Relaxed structures from a DFT study of these cases:
- a Si dangling bond (backed by two Ge and one O) with added NH2 near the interface of HfO2/SiO2 on Si0.75Ge0.25(001) strained to Si
- a Si dangling bond (backed by two Ge and one O) near the interface of HfO2/SiO2 on Si0.75Ge0.25(001) strained to Si

They can include metastable forms and reference structures, such as a clean host or a free molecule. Learned potentials proposed many of the starting structures, and made any amorphous part.

A periodic cell (Ge22H5Hf33NO130Si100, charge +2), relaxed in r2SCAN:
291
Lattice="10.8885 0 0 0 10.8885 0 1.0626 -0.3853 38.1647" pbc="T T T"
O 2.853 2.768 0.131
Si 4.056 3.869 0.213
O 8.307 8.148 0.176
Si 4.11 9.343 0.23
Si 9.483 9.272 0.191
Si 1.604 1.746 0.313
Si 1.98 7.04 0.282
Si 7.22 6.969 0.388
Si 7.519 1.811 0.467
Si 9.168 3.576 0.473
Ge 2.85 0.029 1.523
Si 0.243 8.133 1.511
Si 8.517 0.056 1.64
Si 5.689 2.774 1.608
Si 3.068 5.504 1.648
Ge 8.32 5.377 1.75
Ge 5.6 8.162 1.653
Ge 0.073 2.748 1.784
Si 4.298 1.364 2.912
Ge 1.564 4.205 2.992
Si 9.813 6.788 2.957
Si 1.526 9.523 2.961
Ge 7.024 9.612 2.962
Si 6.919 4.086 3.137
Si 4.33 6.801 3.115
Si 9.764 1.292 3.182
Si 5.614 0.041 4.386
Ge 2.942 2.725 4.371
Si 8.346 2.713 4.445
Si 2.908 8.201 4.38
Ge 8.408 8.156 4.37
Si 0.197 5.496 4.453
Si 5.652 5.467 4.523
Si 0.264 10.839 4.476
Si 1.589 1.362 5.806
Si 6.978 1.361 5.76
Si 4.265 4.098 5.788
Si 9.733 4.09 5.791
Si 1.569 6.845 5.755
Si 7.04 6.825 5.827
Si 4.285 9.546 5.77
Si 9.749 9.516 5.778
Si 2.967 0.037 7.182
Ge 8.357 -0.006 7.16
Si 0.213 2.728 7.177
Ge 5.616 2.712 7.172
Ge 2.906 5.47 7.183
Si 8.408 5.468 7.19
Ge 11.071 8.141 7.193
Si 5.658 8.193 7.18
Si 9.738 1.365 8.534
Si 4.32 6.814 8.55
Si 4.291 1.364 8.6
Si 1.544 4.097 8.564
Ge 7.002 4.116 8.555
Si 9.722 6.794 8.611
Si 7.008 9.527 8.576
Ge 1.573 9.562 8.551
Si 11.035 -0.005 9.939
Si 2.948 2.786 9.928
Si 5.69 0.022 9.957
Ge 8.36 2.69 9.984
Si 11.096 5.442 9.972
Si 5.632 5.463 9.976
Ge 2.963 8.167 9.981
Si 8.36 8.176 9.968
Si 1.554 1.386 11.15
Si 9.704 4.109 11.302
Si 1.561 6.799 11.344
Si 6.987 6.823 11.309
Si 4.376 9.549 11.302
Si 6.998 1.333 11.419
Si 4.308 4.105 11.38
Si 9.692 9.536 11.372
Ge 2.954 0.094 12.549
Ge 11.059 2.648 12.588
Si 2.974 5.527 12.73
Ge 8.33 5.461 12.739
Si 11.093 8.169 12.709
Si 8.333 -0.036 12.828
Si 5.66 2.725 12.794
Ge 5.684 8.183 12.789
Ge 1.559 4.072 13.909
Si 1.64 9.579 13.899
Si 4.286 1.322 14.103
Si 9.765 1.304 14.088
Si 9.745 6.838 14.104
Si 6.979 4.088 14.195
Si 4.228 6.906 14.208
Ge 7.032 9.517 14.38
Si 0.54 0.158 15.341
Si 2.633 2.5 15.271
Si 10.922 5.205 15.281
Si 8.709 2.948 15.368
Si 3.248 8.76 15.395
Si 5.054 10.417 15.442
Si 5.828 5.748 15.492
O 1.559 1.367 15.745
Si 8.257 7.821 15.67
O 9.819 4.086 15.805
O 7.062 6.739 15.885
H 0.81 5.817 16.375
O 3.057 3.306 16.599
O 8.177 2.164 16.686
O 11.186 10.219 16.727
H 5.307 -0.038 16.844
O 2.463 8.629 16.846
O 5.092 5.418 16.896
O 8.903 8.062 17.146
Si 1.269 9.343 17.725
O 6.475 3.556 18.004
Si 7.847 2.708 18.19
Si 2.587 3.368 18.159
O 1.062 3.963 18.24
O 10.027 5.888 18.155
Si 5.313 4.644 18.303
Si 9.782 7.472 18.401
O 11.216 8.223 18.399
O 2.681 1.879 18.742
O 9.223 3.454 18.654
O 3.827 4.205 18.811
Si 10.497 4.475 18.837
O 1.963 10.255 18.852
O 7.407 1.507 19.142
O 5.962 5.562 19.457
Si 2.068 0.747 19.712
O 8.991 7.715 19.808
O 0.566 1.269 20.057
O 6.66 10.061 20.144
Si 7.522 0.536 20.426
O 10.726 4.734 20.395
O 9.125 0.263 20.569
O 2.937 0.558 21.047
Si 6.395 5.183 20.982
Si 10.38 1.027 21.219
O 7.837 4.518 21.231
Si 9.195 7.985 21.406
Hf 5.996 8.799 21.494
O 5.287 4.15 21.596
O 6.394 6.659 21.673
O 10.377 8.945 21.724
O 7.082 1.195 21.82
O 3.253 5.745 21.824
Hf 9.712 4.455 22.015
O 4.145 8.219 22.032
O 10.024 2.412 22.057
O 7.861 8.575 22.23
O 2.859 3.127 22.327
O 9.321 6.575 22.253
O 1.548 7.685 22.309
Si 3.891 4.355 22.357
O 11.021 0.268 22.5
Si 3.012 7.174 22.529
O 5.379 10.278 22.746
Hf 3.156 1.024 22.966
O 11.295 4.808 23.309
Hf 0.692 9.222 23.283
Hf 7.581 6.637 23.509
O 2.579 9.944 23.452
Hf 6.579 0.84 23.712
O 4.908 1.956 23.755
O 1.586 1.802 23.891
O 3.84 4.591 24.013
O 6.471 5.004 23.98
Hf 10.432 1.527 24.124
O 8.861 4.855 24.112
O 8.407 1.977 24.171
O 3.346 7.199 24.206
O 5.877 7.614 24.198
Hf 1.846 3.818 24.335
Hf 4.431 9.187 24.295
O 11.463 7.817 24.819
Hf 10.432 6.023 24.899
O 10.636 10.59 24.897
O 8.735 7.447 24.955
Hf 5.037 5.916 25.144
O 6.215 10.137 25.06
O 3.712 0.331 25.215
Hf 7.502 3.599 25.176
O 10.998 3.066 25.418
O 1.38 5.469 25.631
O 6.582 1.662 25.717
Hf 4.543 2.196 25.889
O 2.714 3.001 26.06
O 5.587 4.006 26.092
Hf 2.153 7.308 26.169
O 3.713 8.764 26.194
O 6.7 6.263 26.481
O 3.759 6.017 26.67
O 8.601 9.76 26.686
O 9.788 5.982 26.773
Hf 6.817 -0.259 26.924
Hf 8.296 7.579 26.947
Hf 10.519 10.411 26.948
O 1.451 0.768 27.015
O 1.276 9.11 27.029
O 7.994 3.746 27.07
Hf 3.016 10.467 27.062
O 9.922 1.444 27.191
Hf 0.935 2.708 27.311
O 4.686 0.88 27.517
O 6.499 8.797 27.721
Hf 6.506 4.907 28.049
O 1.933 6.887 28.232
O 9.972 7.933 28.182
O 7.264 1.117 28.358
O 10.388 3.9 28.367
Hf 8.873 2.484 28.533
O 2.239 3.778 28.482
O 4.9 3.651 28.612
Hf 3.373 5.463 28.646
O 8.02 6.16 28.711
Hf 9.953 5.845 28.904
O 5.22 6.374 29.01
O 2.767 9.702 29.022
O 10.617 10.323 29.037
Hf 0.832 8.502 29.132
Hf 5.594 1.867 29.356
O 0.924 1.854 29.517
Hf 5.77 8.31 29.548
O 7.292 3.455 29.564
O 5.401 10.457 29.814
O 3.731 1.488 30.07
O 11.059 6.933 30.284
O 9.27 1.868 30.438
Hf 2.36 2.954 30.354
O 2.906 5.105 30.542
O 7.386 8.198 30.534
Hf 10.896 0.48 30.739
Hf 3.599 10.34 30.67
O 9.53 4.653 30.899
O 0.93 9.353 31.047
O 4.401 8.448 31.055
O 5.855 2.484 31.403
Hf 7.925 3.23 31.541
O 1.95 0.844 31.772
O 1.057 3.681 31.808
Si 10.577 4.496 32.105
Si 7.708 8.4 32.101
O 3.501 3.37 32.235
O 7.076 4.915 32.236
Hf 11.158 7.857 32.28
O 9.882 0.079 32.442
O 2.388 7.203 32.425
O 9.168 7.843 32.387
O 7.451 9.947 32.484
Hf 2.508 5.174 32.599
Si 4.832 2.592 32.668
O 7.811 1.708 32.815
O 11.23 5.804 32.782
O 6.497 7.582 32.918
O 3.229 9.83 32.875
Si 8.409 0.24 33.073
Si 2.756 0.466 33.15
O 4.265 1.121 33.087
O 4.723 5.93 33.105
Hf 4.056 7.937 33.103
O 9.768 3.577 33.218
Si 6.372 5.929 33.239
O 5.441 3.323 34.005
O 11.212 8.704 34.094
O 1.933 0.772 34.477
O 2.426 5.174 34.579
O 8.268 0.062 34.71
O 7.188 5.826 34.661
Si 9.992 3.443 34.862
O 3.416 7.597 34.987
O 11.511 2.886 35.233
O 8.804 2.525 35.441
O 9.656 4.918 35.424
O 9.259 7.469 35.429
O 3.493 2.537 35.52
Si 5.116 2.801 35.517
Si 10.768 8.122 35.511
Si 1.958 1.963 35.575
Si 8.494 6.052 35.597
Si 2.438 6.431 35.582
Si 7.82 1.26 35.686
O 6.203 1.575 35.683
O 11.828 6.971 35.922
H 5.487 9.887 36.235
O 5.444 3.789 36.79
O 10.811 9.204 36.776
N 5.981 9.425 36.985
H 6.932 9.761 37.036
O 1.854 1.275 37.054
O 2.849 5.841 37.064
O 7.891 5.952 37.118
O 8.142 0.766 37.201
H 10.752 3.659 37.343
O 3.985 7.915 38.028

A periodic cell (Ge22H5Hf33NO130Si100), relaxed in r2SCAN:
291
Lattice="10.8885 0 0 0 10.8885 0 1.0626 -0.3853 38.1647" pbc="T T T"
O 2.855 2.748 0.078
O 8.294 8.141 0.131
Si 4.05 3.857 0.239
Si 9.474 9.262 0.219
Si 1.599 1.741 0.333
Si 1.973 7.026 0.318
Si 4.074 9.358 0.253
Si 7.208 6.966 0.415
Si 7.517 1.808 0.502
Si 9.155 3.571 0.505
Ge 2.831 0.029 1.518
Si 0.23 8.119 1.519
Si 8.508 0.042 1.647
Si 5.678 2.762 1.615
Ge 5.573 8.155 1.628
Si 3.058 5.484 1.658
Ge 0.074 2.74 1.777
Ge 8.307 5.382 1.75
Si 4.287 1.354 2.931
Ge 1.555 4.191 3.018
Si 9.801 6.781 2.985
Si 1.52 9.512 2.967
Ge 7.006 9.594 2.967
Si 6.914 4.08 3.143
Si 4.331 6.788 3.119
Si 9.765 1.28 3.184
Si 5.607 0.028 4.373
Ge 2.933 2.713 4.365
Si 8.344 2.702 4.435
Si 0.199 5.494 4.449
Si 2.908 8.189 4.372
Ge 8.391 8.152 4.359
Si 5.646 5.457 4.524
Si 0.259 10.828 4.474
Si 1.585 1.352 5.812
Si 6.971 1.353 5.757
Si 4.256 4.088 5.793
Si 9.73 4.084 5.791
Si 1.565 6.843 5.763
Si 7.035 6.818 5.833
Si 4.281 9.536 5.773
Si 9.738 9.508 5.781
Ge 8.353 -0.008 7.143
Si 2.963 0.028 7.174
Si 0.207 2.72 7.167
Ge 5.61 2.703 7.153
Ge 2.904 5.468 7.168
Si 8.405 5.462 7.18
Ge 11.065 8.136 7.178
Si 5.652 8.184 7.173
Si 9.733 1.359 8.534
Ge 6.995 4.108 8.549
Si 4.29 1.358 8.595
Si 1.54 4.093 8.556
Si 4.312 6.808 8.553
Si 9.72 6.788 8.608
Si 7.005 9.524 8.569
Ge 1.566 9.555 8.551
Si 5.688 0.016 9.942
Si 11.033 -0.009 9.919
Si 2.945 2.781 9.91
Ge 8.355 2.689 9.958
Si 11.092 5.436 9.959
Si 5.629 5.457 9.953
Ge 2.958 8.163 9.964
Si 8.357 8.173 9.952
Si 1.549 1.385 11.142
Si 9.699 4.101 11.296
Si 1.558 6.794 11.337
Si 6.981 6.817 11.299
Si 4.369 9.55 11.297
Si 6.998 1.331 11.406
Si 4.306 4.102 11.367
Si 9.692 9.532 11.362
Ge 2.954 0.094 12.519
Ge 11.053 2.647 12.558
Si 2.973 5.521 12.715
Ge 8.33 5.463 12.706
Si 11.092 8.168 12.692
Si 8.333 -0.036 12.81
Si 5.657 2.719 12.773
Ge 5.678 8.178 12.76
Ge 1.56 4.059 13.899
Si 1.641 9.583 13.888
Si 4.283 1.318 14.088
Si 9.765 1.306 14.079
Si 9.74 6.836 14.09
Si 6.98 4.089 14.175
Si 4.233 6.898 14.199
Ge 7.03 9.51 14.362
Si 2.638 2.49 15.245
Si 10.915 5.199 15.246
Si 0.542 0.164 15.314
Si 8.708 2.955 15.336
Si 3.253 8.756 15.367
Si 5.049 10.405 15.413
Si 5.836 5.745 15.461
Si 8.25 7.82 15.639
O 1.567 1.362 15.758
O 9.814 4.089 15.815
O 7.061 6.736 15.902
H 0.796 5.809 16.352
O 3.069 3.291 16.591
O 8.174 2.181 16.675
O 11.184 10.233 16.721
H 5.284 -0.049 16.821
O 2.47 8.636 16.839
O 5.112 5.398 16.883
O 8.897 8.061 17.136
Si 1.271 9.35 17.694
Si 2.596 3.366 18.135
O 6.477 3.543 18.062
Si 7.86 2.706 18.174
O 1.071 3.96 18.245
O 10.032 5.894 18.174
Si 5.315 4.643 18.288
Si 9.785 7.484 18.375
O 11.217 8.236 18.395
O 9.23 3.452 18.668
O 2.687 1.888 18.757
O 3.829 4.207 18.808
Si 10.506 4.475 18.82
O 1.958 10.252 18.851
O 7.45 1.491 19.134
O 5.948 5.57 19.459
Si 2.065 0.744 19.696
O 9.004 7.726 19.805
O 0.564 1.268 20.06
O 6.666 10.064 20.153
Si 7.531 0.54 20.424
O 10.733 4.722 20.392
O 9.126 0.249 20.612
O 2.926 0.558 21.046
Si 6.39 5.182 20.971
Si 10.389 1.024 21.226
O 7.835 4.525 21.243
Si 9.2 7.983 21.398
Hf 6.001 8.792 21.483
O 5.288 4.149 21.603
O 6.387 6.653 21.678
O 7.074 1.207 21.815
O 3.254 5.748 21.831
O 10.371 8.945 21.755
Hf 9.719 4.455 21.998
O 4.149 8.222 22.049
O 10.031 2.408 22.071
O 7.86 8.563 22.226
O 2.856 3.131 22.333
O 9.327 6.572 22.252
O 1.551 7.687 22.321
Si 3.892 4.356 22.358
O 11.044 0.272 22.507
Si 3.016 7.176 22.538
O 5.394 10.269 22.746
Hf 3.151 1.024 22.955
O 11.295 4.805 23.313
Hf 0.696 9.225 23.293
Hf 7.585 6.628 23.502
O 2.587 9.945 23.459
Hf 6.581 0.841 23.704
O 4.905 1.949 23.752
O 1.593 1.804 23.901
O 3.843 4.59 24.017
O 6.472 4.999 23.986
Hf 10.438 1.531 24.127
O 8.862 4.855 24.119
O 8.411 1.973 24.174
O 3.349 7.198 24.214
O 5.882 7.607 24.207
Hf 1.849 3.819 24.34
Hf 4.441 9.185 24.295
O 11.464 7.821 24.829
Hf 10.432 6.024 24.899
O 10.639 10.593 24.903
O 8.732 7.445 24.955
O 6.222 10.138 25.062
O 3.719 0.327 25.226
Hf 7.505 3.598 25.179
Hf 5.042 5.914 25.15
O 11.003 3.064 25.426
O 1.382 5.472 25.633
O 6.583 1.663 25.714
Hf 4.545 2.19 25.887
O 2.72 3.002 26.066
O 5.59 4.003 26.098
Hf 2.158 7.308 26.176
O 3.718 8.763 26.197
O 6.702 6.265 26.489
O 3.762 6.015 26.674
O 8.605 9.762 26.689
O 9.793 5.988 26.774
Hf 6.82 -0.254 26.927
O 1.459 0.766 27.017
Hf 8.3 7.579 26.95
O 1.285 9.112 27.036
Hf 10.524 10.41 26.957
O 7.999 3.75 27.071
Hf 3.024 10.464 27.072
O 9.928 1.443 27.2
Hf 0.944 2.706 27.323
O 4.695 0.881 27.52
O 6.498 8.807 27.728
Hf 6.513 4.909 28.058
O 1.944 6.893 28.236
O 9.978 7.94 28.183
O 7.27 1.125 28.358
O 10.395 3.906 28.365
Hf 8.881 2.489 28.541
O 2.247 3.783 28.485
O 4.909 3.66 28.622
Hf 3.383 5.465 28.658
O 8.028 6.166 28.712
Hf 9.961 5.849 28.914
O 5.228 6.381 29.014
O 2.779 9.707 29.034
O 10.625 10.327 29.042
Hf 0.839 8.505 29.144
Hf 5.602 1.871 29.37
O 0.932 1.86 29.512
O 7.304 3.463 29.568
Hf 5.769 8.319 29.562
O 5.413 10.474 29.827
O 3.735 1.497 30.065
O 11.071 6.934 30.28
O 9.285 1.877 30.437
Hf 2.366 2.962 30.364
O 2.911 5.107 30.545
O 7.387 8.198 30.537
Hf 10.906 0.486 30.748
Hf 3.61 10.349 30.689
O 9.541 4.666 30.891
O 4.411 8.463 31.067
O 0.929 9.357 31.053
O 5.856 2.498 31.404
Hf 7.934 3.242 31.555
O 1.953 0.851 31.766
O 1.06 3.685 31.809
Si 10.583 4.504 32.106
Si 7.715 8.398 32.106
O 3.508 3.376 32.237
O 7.073 4.925 32.231
Hf 11.17 7.867 32.309
O 9.887 0.088 32.441
O 2.398 7.211 32.43
O 9.177 7.839 32.371
O 7.467 9.946 32.482
Hf 2.519 5.182 32.621
Si 4.837 2.595 32.679
O 7.811 1.703 32.79
O 11.239 5.811 32.778
O 6.505 7.585 32.924
O 3.213 9.832 32.873
Si 8.413 0.243 33.081
O 4.267 1.112 33.053
O 4.725 5.939 33.109
Hf 4.053 7.948 33.149
Si 2.752 0.472 33.155
O 9.76 3.589 33.205
Si 6.375 5.932 33.25
O 5.449 3.314 34.012
O 11.195 8.714 34.104
O 1.923 0.781 34.469
O 2.426 5.169 34.583
O 8.268 0.072 34.709
O 7.187 5.825 34.663
Si 9.988 3.449 34.865
O 3.394 7.579 34.989
O 11.507 2.887 35.209
O 8.779 2.537 35.396
O 9.656 4.929 35.407
O 9.24 7.478 35.409
O 3.489 2.536 35.486
Si 5.113 2.803 35.54
Si 10.751 8.128 35.532
Si 1.953 1.963 35.589
Si 8.489 6.054 35.618
Si 2.419 6.415 35.612
Si 7.824 1.263 35.708
O 6.198 1.564 35.683
O 11.799 6.95 35.887
H 5.69 10.516 36.688
O 5.444 3.79 36.795
O 10.815 9.196 36.786
H 6.841 9.327 36.785
O 1.851 1.273 37.049
N 5.896 9.589 37.026
O 2.818 5.832 37.081
O 7.88 5.958 37.12
O 8.171 0.795 37.202
H 10.703 3.618 37.345
O 3.991 7.879 38.022

A periodic cell (Ge22H5Hf33NO130Si100, charge +1, net moment 1 μB), relaxed in r2SCAN:
291
Lattice="10.8885 0 0 0 10.8885 0 1.0626 -0.3853 38.1647" pbc="T T T"
O 2.856 2.752 0.101
Si 4.052 3.859 0.227
O 8.302 8.14 0.154
Si 9.479 9.265 0.206
Si 4.082 9.364 0.242
Si 1.597 1.744 0.323
Si 1.978 7.024 0.302
Si 7.214 6.965 0.405
Si 7.521 1.81 0.486
Si 9.162 3.574 0.493
Ge 2.834 0.032 1.52
Si 0.237 8.122 1.514
Si 8.511 0.045 1.643
Si 5.684 2.765 1.611
Ge 5.578 8.158 1.629
Si 3.06 5.485 1.656
Ge 0.073 2.742 1.782
Ge 8.312 5.378 1.752
Si 4.292 1.357 2.92
Ge 1.558 4.193 3.009
Si 9.807 6.783 2.971
Si 1.522 9.514 2.962
Ge 7.01 9.597 2.958
Si 6.916 4.08 3.14
Si 4.332 6.791 3.112
Si 9.764 1.282 3.182
Si 5.61 0.03 4.377
Ge 2.938 2.714 4.37
Si 8.345 2.704 4.439
Si 2.91 8.191 4.373
Ge 8.396 8.152 4.362
Si 0.197 5.493 4.452
Si 5.647 5.46 4.522
Si 0.261 10.83 4.474
Si 1.587 1.353 5.809
Si 6.974 1.353 5.755
Si 4.26 4.09 5.789
Si 9.731 4.083 5.791
Si 1.568 6.842 5.757
Si 7.037 6.819 5.829
Si 4.283 9.538 5.77
Si 9.742 9.509 5.776
Si 2.965 0.029 7.178
Ge 8.355 -0.01 7.151
Si 0.21 2.721 7.172
Ge 5.613 2.704 7.161
Ge 2.905 5.467 7.175
Si 8.406 5.462 7.185
Ge 11.068 8.136 7.184
Si 5.655 8.185 7.176
Si 9.735 1.359 8.533
Ge 1.569 9.555 8.55
Si 4.29 1.358 8.596
Si 1.542 4.092 8.559
Ge 6.998 4.109 8.55
Si 4.316 6.808 8.55
Si 9.721 6.788 8.608
Si 7.006 9.523 8.571
Si 5.689 0.017 9.949
Si 11.034 -0.01 9.929
Si 2.947 2.781 9.918
Ge 8.357 2.687 9.971
Si 11.094 5.436 9.965
Si 5.63 5.457 9.964
Ge 2.96 8.162 9.973
Si 8.359 8.172 9.959
Si 1.552 1.382 11.145
Si 9.701 4.103 11.298
Si 1.559 6.794 11.34
Si 6.984 6.817 11.303
Si 4.373 9.547 11.299
Si 6.998 1.33 11.412
Si 4.307 4.101 11.373
Si 9.692 9.531 11.367
Ge 2.954 0.092 12.534
Ge 11.056 2.645 12.572
Si 2.973 5.521 12.722
Ge 8.33 5.459 12.722
Si 11.093 8.166 12.7
Si 8.333 -0.038 12.818
Si 5.659 2.72 12.783
Ge 5.681 8.178 12.773
Ge 1.56 4.063 13.903
Si 1.641 9.579 13.893
Si 4.284 1.318 14.095
Si 9.764 1.303 14.083
Si 9.742 6.835 14.096
Si 6.979 4.087 14.185
Si 4.23 6.9 14.203
Ge 7.031 9.511 14.37
Si 0.541 0.159 15.326
Si 2.636 2.493 15.257
Si 10.918 5.2 15.261
Si 8.708 2.949 15.351
Si 3.251 8.757 15.38
Si 5.052 10.409 15.426
Si 5.831 5.745 15.476
Si 8.254 7.819 15.654
O 1.563 1.363 15.751
O 9.816 4.085 15.808
O 7.061 6.736 15.893
H 0.802 5.811 16.361
O 3.062 3.297 16.594
O 8.176 2.171 16.68
O 11.185 10.225 16.723
H 5.297 -0.047 16.831
O 2.466 8.632 16.842
O 5.101 5.408 16.889
O 8.9 8.06 17.14
Si 1.27 9.346 17.709
O 6.477 3.55 18.03
Si 2.592 3.366 18.146
Si 7.854 2.706 18.181
O 1.067 3.961 18.243
O 10.03 5.89 18.164
Si 5.314 4.643 18.295
Si 9.784 7.477 18.387
O 11.216 8.229 18.396
O 2.684 1.883 18.749
O 9.227 3.452 18.66
O 3.829 4.204 18.808
Si 10.502 4.474 18.829
O 1.96 10.253 18.851
O 7.427 1.5 19.138
O 5.956 5.565 19.458
Si 2.067 0.745 19.704
O 8.998 7.721 19.806
O 0.565 1.268 20.059
O 6.663 10.063 20.149
Si 7.526 0.538 20.425
O 10.73 4.727 20.393
O 9.126 0.256 20.59
O 2.931 0.558 21.047
Si 6.393 5.183 20.977
Si 10.385 1.026 21.223
O 7.837 4.522 21.237
Si 9.198 7.984 21.401
Hf 5.999 8.796 21.489
O 5.288 4.15 21.6
O 6.391 6.656 21.674
O 10.375 8.946 21.739
O 7.079 1.201 21.818
O 3.254 5.747 21.828
Hf 9.716 4.455 22.006
O 4.147 8.221 22.04
O 10.028 2.411 22.064
O 7.862 8.569 22.227
O 2.858 3.129 22.33
O 9.325 6.574 22.252
O 1.55 7.686 22.315
Si 3.893 4.356 22.358
O 11.032 0.27 22.504
Si 3.014 7.175 22.534
O 5.387 10.274 22.747
Hf 3.154 1.024 22.961
O 11.295 4.806 23.311
Hf 0.694 9.224 23.288
Hf 7.584 6.634 23.505
O 2.583 9.945 23.456
Hf 6.581 0.841 23.709
O 4.907 1.953 23.754
O 1.59 1.803 23.896
O 3.842 4.592 24.015
O 6.472 5.003 23.983
Hf 10.435 1.53 24.126
O 8.862 4.856 24.115
O 8.409 1.975 24.173
O 3.348 7.199 24.21
O 5.88 7.611 24.201
Hf 1.848 3.819 24.338
Hf 4.436 9.187 24.296
O 11.464 7.82 24.824
Hf 10.432 6.024 24.899
O 10.638 10.592 24.901
O 8.734 7.447 24.955
Hf 5.04 5.916 25.147
O 6.219 10.138 25.062
O 3.716 0.329 25.221
Hf 7.504 3.599 25.177
O 11.001 3.065 25.422
O 1.382 5.471 25.631
O 6.583 1.663 25.716
Hf 4.544 2.193 25.888
O 2.718 3.002 26.063
O 5.589 4.005 26.095
Hf 2.156 7.309 26.173
O 3.716 8.764 26.196
O 6.701 6.265 26.485
O 3.761 6.017 26.672
O 8.603 9.762 26.688
O 9.791 5.986 26.773
Hf 6.818 -0.256 26.927
Hf 8.299 7.58 26.949
O 1.456 0.767 27.016
O 1.281 9.111 27.033
Hf 10.522 10.411 26.953
O 7.997 3.749 27.07
Hf 3.021 10.466 27.067
O 9.926 1.444 27.196
Hf 0.94 2.708 27.318
O 4.691 0.881 27.519
O 6.499 8.803 27.726
Hf 6.51 4.909 28.054
O 1.939 6.89 28.234
O 9.976 7.938 28.183
O 7.268 1.122 28.359
O 10.392 3.904 28.366
Hf 8.878 2.488 28.536
O 2.244 3.781 28.483
O 4.906 3.656 28.617
Hf 3.379 5.465 28.652
O 8.025 6.164 28.711
Hf 9.958 5.848 28.909
O 5.224 6.378 29.012
O 2.775 9.704 29.028
O 10.622 10.326 29.04
Hf 0.837 8.505 29.138
Hf 5.599 1.87 29.364
O 0.93 1.858 29.514
O 7.299 3.461 29.566
Hf 5.769 8.316 29.557
O 5.408 10.466 29.821
O 3.734 1.493 30.068
O 11.066 6.936 30.282
O 9.279 1.875 30.438
Hf 2.364 2.959 30.359
O 2.91 5.107 30.544
O 7.387 8.196 30.537
Hf 10.902 0.485 30.743
Hf 3.605 10.344 30.681
O 9.537 4.663 30.892
O 0.932 9.357 31.05
O 4.408 8.458 31.066
O 5.857 2.492 31.404
Hf 7.931 3.238 31.548
O 1.951 0.851 31.769
O 1.06 3.686 31.808
Si 10.582 4.503 32.103
Si 7.713 8.4 32.104
O 3.507 3.375 32.237
O 7.075 4.922 32.235
Hf 11.166 7.864 32.295
O 9.886 0.085 32.441
O 2.394 7.21 32.429
O 9.174 7.843 32.38
O 7.461 9.948 32.482
Hf 2.516 5.181 32.61
Si 4.836 2.594 32.674
O 7.813 1.707 32.801
O 11.236 5.81 32.779
O 6.504 7.585 32.925
O 3.217 9.832 32.875
Si 8.412 0.243 33.076
O 4.265 1.117 33.069
O 4.724 5.937 33.109
Hf 4.053 7.947 33.135
Si 2.753 0.471 33.153
O 9.765 3.587 33.208
Si 6.374 5.933 33.245
O 5.448 3.315 34.011
O 11.203 8.708 34.101
O 1.926 0.779 34.472
O 2.422 5.166 34.581
O 8.268 0.069 34.709
O 7.186 5.827 34.664
Si 9.99 3.449 34.86
O 3.398 7.58 34.99
O 11.506 2.888 35.221
O 8.785 2.538 35.407
O 9.657 4.926 35.414
O 9.244 7.477 35.421
O 3.491 2.537 35.504
Si 5.114 2.802 35.53
Si 10.758 8.124 35.523
Si 1.953 1.964 35.582
Si 8.491 6.053 35.608
Si 2.422 6.416 35.599
Si 7.827 1.264 35.698
O 6.2 1.567 35.691
O 11.806 6.954 35.904
H 5.686 -0.367 36.666
H 6.813 9.298 36.724
O 5.444 3.789 36.794
O 10.813 9.198 36.782
N 5.903 9.607 37.032
O 1.849 1.276 37.051
O 2.827 5.831 37.074
O 7.883 5.959 37.118
O 8.172 0.794 37.199
H 10.727 3.638 37.347
O 4.002 7.878 38.034
